Relaxed surfaces of Mg3BeGa5 (P321)

Miller indices refer to the conventional cell with roughly a = 7.2 Å, c = 6.9 Å. A slab's termination, or an adsorbate's site, needn't be the most stable one. Unless it was free, the lattice is the bulk crystal's, which may come from another functional.

A (0001) slab (8 Be, 40 Ga and 24 Mg atoms), relaxed in r2SCAN with the first 30 atoms held:
72
Lattice="7.2165 0 0 0 12.4994 0 0 0 28.1147" pbc="T T F"
Ga 3.608 2.083 11.923
Ga 0 8.333 11.923
Ga 0 0 11.964
Be 0 4.166 11.954
Ga 3.608 6.25 11.964
Be 3.608 10.416 11.954
Ga 6.056 2.186 12.639
Ga 2.296 4.152 12.639
Ga 6.081 6.162 12.639
Ga 2.448 8.435 12.639
Ga 5.904 10.402 12.639
Ga 2.473 12.411 12.639
Mg 4.849 0 14.057
Mg 1.184 2.051 14.057
Mg 4.792 4.199 14.057
Mg 1.24 6.25 14.057
Mg 4.792 8.3 14.057
Mg 1.184 10.449 14.057
Ga 2.473 0.088 15.476
Ga 5.904 2.098 15.476
Ga 2.448 4.064 15.476
Ga 6.081 6.338 15.476
Ga 2.296 8.347 15.476
Ga 6.056 10.314 15.476
Ga 0 0 16.151
Be 3.608 2.083 16.161
Ga 0 4.166 16.192
Ga 3.608 6.25 16.151
Be 0 8.333 16.161
Ga 3.608 10.416 16.192
Mg 1.064 2.056 7.449
Mg 1.133 10.474 7.418
Mg 4.891 12.453 7.361
Ga 5.781 2.178 8.493
Ga 5.993 10.219 8.499
Ga 2.398 0.086 8.55
Ga 2.499 4.06 8.855
Ga 2.209 8.257 8.858
Ga 3.562 10.376 8.929
Ga 7.207 4.182 9.042
Ga 6.064 6.431 8.972
Be 3.558 2.021 9.169
Ga 3.605 6.246 9.204
Ga 7.138 0.001 9.26
Be 7.196 8.417 9.356
Mg 4.893 4.046 10.531
Mg 1.159 6.18 10.605
Mg 4.785 8.516 10.559
Mg 4.66 12.417 10.584
Mg 1.163 2.145 10.655
Mg 1.294 10.43 10.659
Mg 4.768 0.07 17.51
Mg 4.771 4.105 17.46
Mg 1.052 6.332 17.531
Mg 4.902 8.319 17.456
Mg 1.285 2.204 17.583
Mg 1.177 10.233 17.556
Be 3.588 10.332 18.759
Ga 7.213 0.003 18.911
Be 7.166 4.229 18.946
Ga 3.529 6.249 18.854
Ga 3.599 2.068 19.072
Ga 2.455 12.318 19.142
Ga 7.17 8.373 19.186
Ga 6.107 2.19 19.26
Ga 5.817 10.492 19.257
Ga 2.173 4.071 19.622
Ga 6.006 6.164 19.565
Ga 2.385 8.53 19.616
Mg 4.673 4.194 20.666
Mg 4.741 8.275 20.697
Mg 1.283 6.296 20.754

A (0001) slab (4 Be, 20 Ga and 12 Mg atoms), relaxed in r2SCAN with the first 15 atoms held:
36
Lattice="7.2165 0 0 -3.6083 6.2497 0 0 0 26.6965" pbc="T T F"
Mg 4.733 0 10.609
Mg 1.242 2.15 10.609
Mg -2.367 4.099 10.609
Ga 3.608 2.083 11.923
Ga 0 0 11.964
Be 0 4.166 11.954
Ga -1.16 2.186 12.639
Ga 2.296 4.152 12.639
Ga -1.135 6.162 12.639
Mg 4.849 0 14.057
Mg 1.184 2.051 14.057
Mg -2.424 4.199 14.057
Ga 2.473 0.088 15.476
Ga 5.904 2.098 15.476
Ga 2.448 4.064 15.476
Mg 1.107 2.09 7.287
Mg -2.351 4.246 7.287
Mg 1.244 6.163 7.287
Ga 2.46 0.106 8.521
Ga 5.894 2.078 8.521
Ga 2.47 4.066 8.521
Be 3.608 2.083 9.159
Ga 0 0 9.253
Ga 0 4.166 9.263
Be 3.608 2.083 16.065
Ga 0 0 16.161
Ga 0 4.166 16.188
Mg 4.749 0.108 17.529
Mg 1.327 2.083 17.529
Mg 4.749 4.059 17.529
Be 0 4.166 18.646
Ga 0 0 18.97
Ga 3.608 2.083 19.149
Ga -1.1 2.226 19.189
Ga 2.231 4.184 19.189
Ga -1.131 6.089 19.189

A (11-22) slab (10 Be, 50 Ga and 30 Mg atoms), relaxed in r2SCAN with the first 24 atoms held:
90
Lattice="9.9826 0 0 0 12.4994 0 0 0 25.7169" pbc="T T F"
Ga 5.987 6.25 11.048
Ga 6.015 2.083 11.078
Be 5.994 10.416 11.056
Ga 3.86 10.402 12.146
Ga 3.75 2.186 12.251
Ga 3.732 6.162 12.269
Ga 9.275 8.347 12.589
Ga 9.147 0.088 12.711
Ga 9.165 4.064 12.694
Mg 6.109 0 12.805
Mg 1.076 2.051 12.846
Mg 1.076 10.449 12.846
Mg 6.025 4.099 12.886
Mg 1.035 6.25 12.885
Mg 6.025 8.4 12.886
Be 7.852 2.083 13
Ga 7.859 6.25 13.008
Ga 7.831 10.416 12.978
Ga 3.378 0 13.541
Be 3.385 4.166 13.549
Ga 3.406 8.333 13.571
Ga 1.252 4.152 14.639
Ga 1.142 8.435 14.745
Ga 1.124 12.411 14.762
Ga 4.611 8.438 7.471
Ga 4.575 0.084 7.571
Ga 4.734 4.065 7.551
Mg 1.715 0.48 7.744
Ga 9.607 2.301 7.693
Ga 9.744 6.007 7.721
Ga 0.116 10.483 7.745
Mg 1.826 4.006 7.802
Mg 6.438 10.515 7.754
Mg 6.636 2.036 7.865
Mg 6.664 6.23 7.866
Mg 1.619 8.11 7.919
Ga 3.137 10.498 7.942
Ga 3.661 6.22 8.105
Ga 8.688 0.008 8.397
Be 3.82 2.111 8.435
Ga 8.764 8.337 8.396
Be 8.628 4.169 8.657
Ga 6.538 4.161 9.715
Ga 6.441 8.461 9.705
Ga 6.446 12.381 9.811
Ga 2.03 2.121 10.122
Ga 1.854 6.309 10.185
Ga 1.806 10.284 10.196
Mg 3.817 4.231 10.322
Mg 3.782 8.328 10.347
Mg 3.723 12.411 10.306
Ga 0.469 4.156 10.386
Mg 8.712 6.327 10.404
Mg 8.633 10.338 10.384
Ga 0.551 0.005 10.486
Mg 8.647 2.081 10.499
Be 0.526 8.31 10.516
Ga 6.639 2.086 15.053
Mg 3.399 2.195 15.244
Mg 8.48 4.235 15.249
Ga 6.438 6.369 15.17
Mg 8.459 8.277 15.236
Ga 6.454 10.304 15.191
Mg 8.383 12.455 15.324
Mg 3.436 6.237 15.409
Be 5.156 8.351 15.395
Ga 5.164 0.008 15.57
Mg 3.184 10.329 15.634
Ga 5.254 4.161 15.692
Be 0.406 10.383 15.726
Ga 0.791 2.056 16.129
Ga 0.685 6.294 16.082
Ga 8.48 10.328 17.236
Ga 8.459 2.151 17.283
Ga 8.313 6.188 17.328
Be 7.343 4.117 17.596
Ga 4.106 8.324 17.563
Ga 6.884 8.302 17.634
Ga 3.513 0.073 17.656
Ga 3.435 4.103 17.744
Mg 0.816 8.635 17.747
Mg 0.706 12.146 17.705
Be 2.542 2.071 17.758
Mg 5.496 2.096 17.841
Mg 0.494 4.194 17.869
Mg 5.541 10.73 18.022
Mg 5.486 5.9 18.091
Ga 7.537 0.024 18.156
Ga 2.507 6.401 18.271
Ga 2.778 10.339 18.608

A (10-11) slab (6 Be, 30 Ga and 18 Mg atoms), relaxed in r2SCAN with the first 20 atoms held:
54
Lattice="7.2165 0 0 3.6083 9.3076 0 0 0 27.9577" pbc="T T F"
Ga 6.056 8.083 11.535
Mg 4.733 5.111 11.791
Ga 6.056 2.139 12.047
Ga 3.608 2.738 12.452
Mg 8.4 9.044 12.587
Ga 7.217 6.116 12.701
Ga 9.689 6.557 13.22
Mg 8.458 3.667 13.385
Ga 2.296 0.819 13.505
Be 7.217 1.317 13.976
Mg 4.849 7.667 14.107
Be 3.608 4.709 14.238
Ga 5.904 5.208 14.709
Mg 4.85 2.359 14.829
Ga 9.689 8.777 14.994
Ga 7.217 9.218 15.513
Mg 8.4 6.29 15.627
Ga 7.217 3.288 15.761
Ga 2.448 3.887 16.166
Mg 1.125 0.915 16.423
Ga 7.623 6.623 7.348
Mg 4.535 0.058 7.424
Ga 7.162 0.856 7.966
Mg 8.207 3.828 7.99
Ga 10.033 7.45 8.12
Ga 2.441 1.504 8.428
Mg 5.441 7.981 8.639
Ga 6.014 5.257 8.823
Mg 5.028 2.692 9.12
Be 3.728 5.6 9.336
Be 3.6 0.128 10.035
Ga 5.895 0.192 10.155
Mg 8.238 6.713 10.173
Ga 2.562 3.712 10.277
Ga 7.258 4.096 10.838
Mg 1.178 1.218 10.919
Ga 3.618 7.487 11.029
Ga 6.121 7.223 16.818
Mg 4.814 4.835 17.115
Ga 3.656 7.828 17.157
Ga 3.572 1.93 17.387
Ga 6.071 2.372 17.888
Mg 8.383 8.777 17.879
Ga 2.391 5.817 18.237
Be 7.127 0.427 18.814
Mg 1.327 3.253 18.833
Be 7.434 6.473 18.91
Ga 2.186 0.579 19.25
Ga 6.228 4.51 19.575
Mg 4.92 7.028 19.652
Ga 3.786 4.164 19.783
Mg 4.776 1.525 20.176
Ga 9.653 7.885 20.197
Ga 7.234 8.309 20.583

A (10-10) slab (4 Be, 20 Ga and 12 Mg atoms), relaxed in r2SCAN with the first 12 atoms held:
36
Lattice="6.8974 0 0 0 7.2165 0 0 0 24.8566" pbc="T T F"
Ga 4.867 1.135 11.271
Ga 2.03 1.135 11.447
Ga 1.355 3.608 11.359
Ga 5.542 3.608 11.359
Mg 3.449 5.976 11.359
Mg 0 6.091 11.359
Be 1.345 0 13.442
Ga 5.583 0 13.442
Mg 3.449 2.424 13.41
Mg 0 2.367 13.509
Ga 4.867 4.768 13.544
Ga 2.03 4.921 13.456
Ga 1.311 1.266 6.877
Ga 5.452 1.03 6.984
Ga 5.819 3.463 6.984
Mg 0.052 5.891 7.21
Be 1.289 3.512 7.345
Mg 3.44 6.416 7.358
Mg 3.469 2.161 8.808
Ga 2.14 4.681 9.125
Ga 4.904 4.78 9.166
Be 5.525 7.132 9.278
Ga 1.388 7.172 9.277
Mg 6.828 2.299 9.359
Ga 1.969 1.159 15.441
Be 5.555 3.618 15.521
Mg 6.893 6.014 15.521
Mg 3.478 6.088 15.524
Ga 4.887 1.323 15.551
Ga 1.336 3.631 15.593
Ga 4.789 4.72 17.565
Mg 3.32 2.192 17.717
Mg 6.733 2.538 17.65
Ga 1.242 0.007 17.775
Ga 2.204 4.86 17.755
Ga 5.503 7.181 17.76

A (11-23) slab (12 Be, 60 Ga and 36 Mg atoms), relaxed in r2SCAN with the first 43 atoms held:
108
Lattice="12.4994 0 0 6.2497 12.8355 0 0 0 25.6365" pbc="T T F"
Ga 6.25 11.184 10.721
Be 10.416 11.179 10.712
Ga 14.583 11.162 10.686
Ga 8.435 12.525 10.667
Ga 12.411 12.505 10.68
Ga 8.347 4.386 11.038
Ga 12.587 4.236 11.133
Ga 4.064 4.257 11.12
Mg 4.199 1.518 11.183
Mg 8.3 1.518 11.183
Mg 12.499 1.471 11.214
Mg 6.25 6.464 12.121
Mg 10.349 6.366 12.184
Mg 14.65 6.366 12.184
Be 2.083 3.647 12.321
Ga 6.25 3.642 12.313
Ga 10.416 3.663 12.347
Ga 10.402 9.611 12.524
Ga 8.333 8.119 12.625
Ga 6.162 9.462 12.619
Ga 14.685 9.482 12.606
Be 4.166 8.136 12.651
Ga 12.499 8.141 12.66
Ga 2.098 1.343 12.977
Ga 6.338 1.193 13.072
Ga 10.314 1.214 13.059
Mg 8.3 11.311 13.122
Mg 16.698 11.311 13.122
Mg 12.499 11.263 13.153
Mg 4.099 3.323 14.123
Mg 8.4 3.323 14.123
Mg 12.499 3.421 14.06
Ga 4.166 0.62 14.286
Be 8.333 0.604 14.26
Ga 12.499 0.599 14.252
Ga 8.435 6.439 14.545
Ga 4.152 6.568 14.463
Ga 6.25 5.098 14.599
Be 10.416 5.093 14.59
Ga 14.583 5.076 14.564
Ga 12.411 6.419 14.558
Ga 14.597 11.135 14.916
Ga 10.314 11.007 14.998
Mg 8.352 7.946 7.591
Mg 4.185 7.969 7.653
Mg 12.449 8.056 7.653
Ga 16.466 10.784 7.693
Ga 12.726 11.004 7.846
Ga 8.259 11.259 7.838
Mg 8.565 0.028 8.31
Mg 18.295 12.807 8.252
Ga 6.233 9.817 8.354
Ga 10.409 9.899 8.371
Mg 10.571 12.712 8.381
Ga 4.116 2.834 8.546
Be 14.572 9.691 8.555
Ga 2.012 1.399 8.702
Ga 12.414 2.789 8.666
Ga 8.44 2.878 8.653
Ga 6.306 1.664 8.918
Mg 14.504 4.601 8.939
Mg 10.454 4.677 8.935
Mg 6.281 4.624 9.011
Ga 14.555 7.361 9.089
Ga 6.364 7.323 9.212
Ga 10.319 7.36 9.249
Be 10.4 1.842 9.294
Ga 4.167 6.642 10.312
Ga 12.491 6.647 10.348
Mg 8.41 9.436 10.318
Mg 12.434 9.494 10.342
Be 8.334 6.696 10.354
Mg 16.633 9.382 10.395
Ga 16.637 12.678 10.642
Mg 10.448 8.328 14.991
Ga 6.369 10.98 15.024
Mg 6.272 8.228 15.096
Mg 14.535 8.306 15.086
Mg 10.323 0.496 15.998
Mg 2.058 0.25 16.098
Mg 6.379 0.393 16.072
Be 8.372 10.326 16.192
Ga 12.503 10.381 16.185
Ga 16.668 10.494 16.216
Be 4.18 1.937 16.449
Ga 2.244 3.137 16.397
Ga 6.075 3.216 16.408
Ga 10.455 3.639 16.438
Ga 12.481 2.158 16.798
Ga 8.354 2.228 16.884
Ga 8.392 7.965 16.981
Mg 8.006 5.035 17.102
Mg 4.019 5.181 17.059
Ga 10.46 6.336 17.101
Ga 12.523 7.878 17.111
Ga 4.113 8.033 17.13
Mg 13.015 5.075 17.172
Be 14.606 7.145 17.591
Ga 6.228 6.928 17.873
Mg 10.382 9.832 17.921
Mg 6.328 9.885 17.898
Ga 4.186 0.054 17.985
Mg 14.576 9.875 18.051
Be 16.679 11.764 18.158
Ga 18.655 12.797 18.2
Ga 8.468 0.003 18.262
Ga 8.349 11.64 18.483
Ga 12.516 11.68 18.57
